Relaxed crystal structures

MgReN3 (Cmme), relaxed in r2SCAN:
{"group": "Cmme", "cell": {"a": 10.011, "b": 5.949, "c": 6.093}, "sites": [["Mg", "4b", 0.25, 0, 0.5], ["Re", "4g", 0, 0.25, 0.1727], ["N", "4c", 0, 0, 0], ["N", "8n", 0.1437, 0.25, 0.3403]]}

YWN3 (Cmme), relaxed in r2SCAN:
{"group": "Cmme", "cell": {"a": 10.435, "b": 6.599, "c": 5.966}, "sites": [["Y", "4b", 0.25, 0, 0.5], ["W", "4g", 0, 0.25, 0.1544], ["N", "4c", 0, 0, 0], ["N", "8n", 0.1412, 0.25, 0.3357]]}

InWN3 (Cmme), relaxed in r2SCAN:
{"group": "Cmme", "cell": {"a": 10.244, "b": 6.216, "c": 6.144}, "sites": [["In", "4b", 0.25, 0, 0.5], ["W", "4g", 0, 0.25, 0.1634], ["N", "4c", 0, 0, 0], ["N", "8n", 0.1476, 0.25, 0.3363]]}

InWN3 (Cmme), relaxed in r2SCANh:
{"group": "Cmme", "cell": {"a": 10.22, "b": 6.198, "c": 6.127}, "sites": [["In", "4b", 0.25, 0, 0.5], ["W", "4g", 0, 0.25, 0.1637], ["N", "4c", 0, 0, 0], ["N", "8n", 0.1474, 0.25, 0.3368]]}

InWN3 (P21), relaxed in r2SCAN:
{"group": "P2_1", "cell": {"a": 6.197, "b": 5.624, "c": 6.274, "beta": 119.79}, "sites": [["In", "2a", -0.0139, 0.779, 0.3125], ["W", "2a", 0.3424, 0.2736, 0.3692], ["N", "2a", 0.345, 0.6038, 0.4391], ["N", "2a", 0.1202, 0.1267, 0.4434], ["N", "2a", 0.2373, 0.2259, 0.0564]]}

InWN3 (R-3m), relaxed in r2SCAN:
{"group": "R-3m", "cell": {"a": 12.756, "c": 11.703}, "sites": [["In", "18h", 0.4302, 0.5698, 1.001], ["W", "18h", 0.1597, 0.8403, 0.0502], ["N", "18h", 0.1643, 0.8357, 0.2068], ["N", "18h", 0.2403, 0.7597, 1.0026], ["N", "18f", 0.2407, 0, 0]]}

MgReN3 (C2/c), relaxed in r2SCAN:
{"group": "C2/c", "cell": {"a": 6.388, "b": 13.837, "c": 5.839, "beta": 120.96}, "sites": [["Mg", "4e", 0, 0.9728, 0.25], ["Re", "4e", 0, 0.1751, 0.25], ["N", "4d", 0.25, 0.25, 0.5], ["N", "8f", 0.8925, 0.0957, 0.4033]]}

BeReN3 (C2/m), relaxed in r2SCAN:
{"group": "C2/m", "cell": {"a": 14.032, "b": 5.993, "c": 5.666, "beta": 107.86}, "sites": [["Be", "4i", 0.0506, 0, 0.8891], ["Re", "4i", 0.1734, 0, 0.4795], ["N", "4i", 0.0725, 0, 0.1918], ["N", "4i", 0.1212, 0, 0.7171], ["N", "4f", 0.25, 0.25, 0.5]]}

MgReN3 (Aem2), relaxed in r2SCAN:
{"group": "Aem2", "cell": {"a": 5.968, "b": 10.005, "c": 5.878}, "sites": [["Mg", "4b", 0.5, 0, 0.016], ["Re", "4c", 0.1681, 0.25, 0.2279], ["N", "4c", 0.0596, 0.25, 0.9355], ["N", "8d", 0.3352, 0.1067, 0.2676]]}

MgReN3 (Fmmm), relaxed in r2SCAN:
{"group": "Fmmm", "cell": {"a": 10.416, "b": 5.8, "c": 13.054}, "sites": [["Mg", "8f", 0.25, 0.25, 0.25], ["Re", "8i", 0, 0, 0.1036], ["N", "8h", 0, 0.2197, 0], ["N", "16n", 0.1412, 0, 0.1786]]}

MgReN3 (Ama2), relaxed in r2SCAN:
{"group": "Ama2", "cell": {"a": 5.989, "b": 7.123, "c": 9.088}, "sites": [["Mg", "4a", 0, 0, 0.373], ["Re", "4b", 0.25, 0.1243, 0.0504], ["N", "4a", 0, 0, -0.0131], ["N", "4b", 0.25, 0.1235, 0.2437], ["N", "4b", 0.25, 0.3565, 0.981]]}

MgReN3 (Cc), relaxed in r2SCAN:
{"group": "Cc", "cell": {"a": 9.122, "b": 7.088, "c": 5.977, "beta": 91.08}, "sites": [["Mg", "4a", 0.373, 0.9955, 0.01], ["Re", "4a", 0.0506, 0.1239, 0.2454], ["N", "4a", 0.9876, 0.0216, 0.9794], ["N", "4a", 0.2432, 0.1227, 0.2532], ["N", "4a", 0.9814, 0.3562, 0.2681]]}

MgReN3 (Cc), relaxed in r2SCAN:
{"group": "Cc", "cell": {"a": 9.204, "b": 6.25, "c": 6.009, "beta": 85.64}, "sites": [["Mg", "4a", 0.373, 0.9055, 0.024], ["Re", "4a", 0.0466, 0.1096, 0.2797], ["N", "4a", 0.9711, 0.0918, 0.0008], ["N", "4a", 0.2363, 0.0793, 0.2575], ["N", "4a", 0.0003, 0.3658, 0.3651]]}

MgReN3 (C2/c), relaxed in r2SCAN:
{"group": "C2/c", "cell": {"a": 10.731, "b": 9.041, "c": 6.007, "beta": 113.01}, "sites": [["Mg", "4e", 0, 0.9167, 0.25], ["Mg", "4e", 0, 0.2737, 0.25], ["Re", "8f", 0.2897, 0.0893, 0.2869], ["N", "8f", 0.1099, 0.1053, 0.1617], ["N", "8f", 0.3648, 0.2573, 0.2896], ["N", "8f", 0.3529, 0.9541, 0.1152]]}

YWN3 (Cc), relaxed in r2SCAN:
{"group": "Cc", "cell": {"a": 9.964, "b": 6.235, "c": 6.443, "beta": 83.16}, "sites": [["Y", "4a", 0.373, 0.8933, 0.024], ["W", "4a", 0.0552, 0.1119, 0.2917], ["N", "4a", 0.9813, 0.0484, 0.0389], ["N", "4a", 0.2384, 0.0943, 0.2608], ["N", "4a", 0.0014, 0.3863, 0.3188]]}

YMoN3 (Cc), relaxed in r2SCANh:
{"group": "Cc", "cell": {"a": 9.928, "b": 6.149, "c": 6.427, "beta": 82.94}, "sites": [["Y", "4a", 0.373, 0.8882, 0.024], ["Mo", "4a", 0.0562, 0.1136, 0.293], ["N", "4a", 0.9805, 0.0458, 0.044], ["N", "4a", 0.2377, 0.0928, 0.2615], ["N", "4a", 0.0035, 0.3886, 0.317]]}

MgReN3 (P21), relaxed in r2SCAN:
{"group": "P2_1", "cell": {"a": 6.077, "b": 5.54, "c": 6.052, "beta": 119.84}, "sites": [["Mg", "2a", 0.9976, 0.779, 0.3268], ["Re", "2a", 0.3416, 0.2724, 0.3716], ["N", "2a", 0.3465, 0.6022, 0.4503], ["N", "2a", 0.1262, 0.126, 0.443], ["N", "2a", 0.2302, 0.2439, 0.0514]]}
